Relaxed surfaces of AuLiZn4Si4F30 (P-1)

Miller indices refer to the conventional cell with roughly a = 8.6 Å, b = 8.4 Å, c = 7.0 Å, alpha = 113.3°, beta = 109.2°, gamma = 80.5°. A slab's termination, or an adsorbate's site, needn't be the most stable one. Unless it was free, the lattice is the bulk crystal's, which may come from another functional.

A (2-10) slab (5 Au, 150 F, 5 Li, 20 Si and 20 Zn atoms), relaxed in r2SCAN+rVV10 with the first 76 atoms held:
200
Lattice="7.0066 0 0 2.2153 17.6005 0 0 0 31.6946" pbc="T T F"
Si 2.24 7.717 12.388
Si 5.484 11.317 12.4
Zn 2.467 4.239 12.477
F 4.311 0.335 12.749
F 3 2.317 12.767
F 0.524 3.841 12.789
F 6.251 5.893 12.777
F 3.852 7.321 12.783
F 2.563 9.335 12.798
F 7.069 10.851 12.816
F 5.761 12.888 12.829
F 3.417 14.198 12.909
F 9.087 16.579 12.952
F 2.176 0.372 13.866
F 5.43 3.938 13.891
F 1.732 7.405 13.923
F 4.953 10.925 13.967
F 6.185 8.42 14.122
F 7.992 14.392 14.067
F 2.217 11.886 14.222
F 6.532 1.272 14.298
F 2.779 4.838 14.323
F 5.438 15.406 14.265
F 5.09 6.232 15.236
F 3.754 8.613 15.28
F 4.431 1.369 15.4
F 1.955 2.894 15.422
F 0.644 4.876 15.439
F 1.409 9.923 15.36
F 7.108 11.96 15.372
F 4.608 13.476 15.39
F 3.319 15.49 15.406
F 7.926 16.918 15.412
Zn 2.488 0.971 15.711
Zn 5.751 4.355 15.841
Li 1.963 8.006 15.847
Au 5.466 8.006 15.847
Si 1.686 11.494 15.789
Si 4.931 15.094 15.801
Si 6.002 0.918 15.894
Si 2.24 4.519 15.906
Zn 5.182 11.658 15.853
Zn 8.445 15.041 15.983
F 0.607 0.523 16.289
F 6.325 2.536 16.304
F 3.824 4.052 16.322
F 2.517 6.089 16.335
F 3.282 11.137 16.255
F 1.971 13.119 16.273
F 6.502 14.643 16.295
F 5.222 16.694 16.283
F 7.179 7.4 16.415
F 5.843 9.781 16.458
F 5.495 0.606 17.429
F 8.154 11.174 17.372
F 4.401 14.74 17.397
F 1.709 4.126 17.473
F 2.941 1.621 17.628
F 4.747 7.593 17.573
F 5.98 5.087 17.728
F 2.194 8.608 17.771
F 5.503 12.074 17.804
F 8.757 15.64 17.829
F 4.061 17.033 18.742
F 0.51 1.814 18.786
F 5.172 3.124 18.866
F 3.864 5.161 18.878
F 1.363 6.677 18.896
F 7.081 8.691 18.911
F 4.682 10.12 18.918
F 3.402 12.171 18.906
F 7.933 13.695 18.927
F 6.622 15.677 18.945
Zn 8.465 11.773 19.217
Si 5.449 4.695 19.295
Si 1.686 8.296 19.307
F 3.356 4.352 7
F 6.387 7.812 7.148
F 6.966 0.768 7.231
F 2.671 11.473 7.241
F 5.976 14.831 7.235
F 2.403 2.152 8.139
F 0.956 4.478 8.133
F 4.248 7.839 8.271
F 1.906 9.458 8.303
F 5.214 12.836 8.307
F 3.82 14.841 8.264
F 4.831 0.791 8.36
F 5.674 5.857 8.386
F 7.557 11.429 8.362
F 8.436 16.431 8.411
Si 5.91 7.473 8.643
Si 6.494 0.519 8.75
Au 2.694 3.961 8.717
Si 2.183 11.097 8.726
Si 5.459 14.478 8.724
Zn 1.95 14.588 8.792
Zn 2.413 7.704 8.947
Zn 3.015 0.373 8.964
Li 6.251 4.07 9.002
Zn 5.703 11.058 8.979
F 6.114 9.144 9.11
F 1.097 0.074 9.235
F 6.714 2.106 9.201
F 7.549 7.178 9.168
F 3.768 10.664 9.224
F 7.096 14.118 9.214
F 5.683 16.119 9.208
F 4.426 3.428 9.296
F 2.982 5.768 9.283
F 2.412 12.708 9.262
F 5.418 7.236 10.286
F 1.684 10.712 10.339
F 4.964 14.163 10.281
F 5.997 0.167 10.379
F 2.028 3.596 10.506
F 2.463 15.245 10.655
F 3.272 1.127 10.752
F 6.476 4.621 10.779
F 2.8 8.096 10.815
F 6.028 11.636 10.826
F 8.343 13.033 11.735
F 7.007 15.406 11.762
F 4.667 16.737 11.836
F 1.134 1.153 11.864
F 5.645 2.677 11.879
F 4.352 4.683 11.899
F 1.963 6.124 11.889
F 7.681 8.16 11.879
F 5.206 9.689 11.918
F 3.887 11.668 11.932
Zn 5.726 7.756 12.16
Si 2.716 0.699 12.299
Zn 6.206 0.845 12.297
Si 5.96 4.29 12.307
Zn 1.983 11.145 12.313
Li 5.204 14.778 12.257
Au 8.714 14.806 12.351
Au 2.219 1.207 19.343
Li 5.729 1.234 19.438
Zn 1.943 4.867 19.382
Si 4.973 11.722 19.387
Zn 4.727 15.167 19.397
Si 8.217 15.314 19.396
Zn 5.207 8.256 19.535
F 7.046 4.344 19.763
F 5.727 6.323 19.777
F 3.252 7.852 19.815
F 1.963 9.888 19.806
F 6.581 11.329 19.796
F 5.288 13.335 19.816
F 2.792 14.86 19.831
F 3.926 0.606 19.933
F 8.481 16.876 19.859
F 2.59 2.98 19.959
F 4.904 4.377 20.869
F 1.126 7.916 20.88
F 4.457 11.391 20.916
F 7.661 14.885 20.943
F 1.463 0.767 21.04
F 1.898 12.416 21.189
F 4.936 15.845 21.315
F 5.969 1.85 21.414
F 2.242 5.3 21.356
F 5.515 8.776 21.409
F 1.514 3.304 22.432
F 7.951 10.244 22.412
F 6.507 12.584 22.398
F 3.837 1.894 22.48
F 7.164 5.349 22.471
F 3.384 8.834 22.526
F 4.219 13.906 22.493
F 2.829 15.939 22.459
F 7.465 17.493 22.487
F 4.818 6.868 22.585
Zn 5.23 4.954 22.716
Zn 1.513 8.308 22.747
Li 4.682 11.942 22.692
Zn 7.917 15.639 22.731
Zn 1.976 1.424 22.902
Si 4.438 15.494 22.945
Si 5.473 1.534 22.971
Si 1.743 4.915 22.969
Au 8.239 12.051 22.977
Si 5.023 8.539 23.052
F 3.376 4.583 23.333
F 5.259 10.155 23.309
F 6.102 15.221 23.335
F 4.712 17.182 23.284
F 7.113 1.171 23.43
F 5.719 3.176 23.388
F 2.021 6.554 23.392
F 6.685 8.174 23.424
F 2.97 11.534 23.562
F 8.53 13.86 23.555
F 4.957 1.182 24.459
F 1.255 4.539 24.454
F 4.546 8.201 24.546
F 3.967 15.245 24.463
F 7.577 11.66 24.695
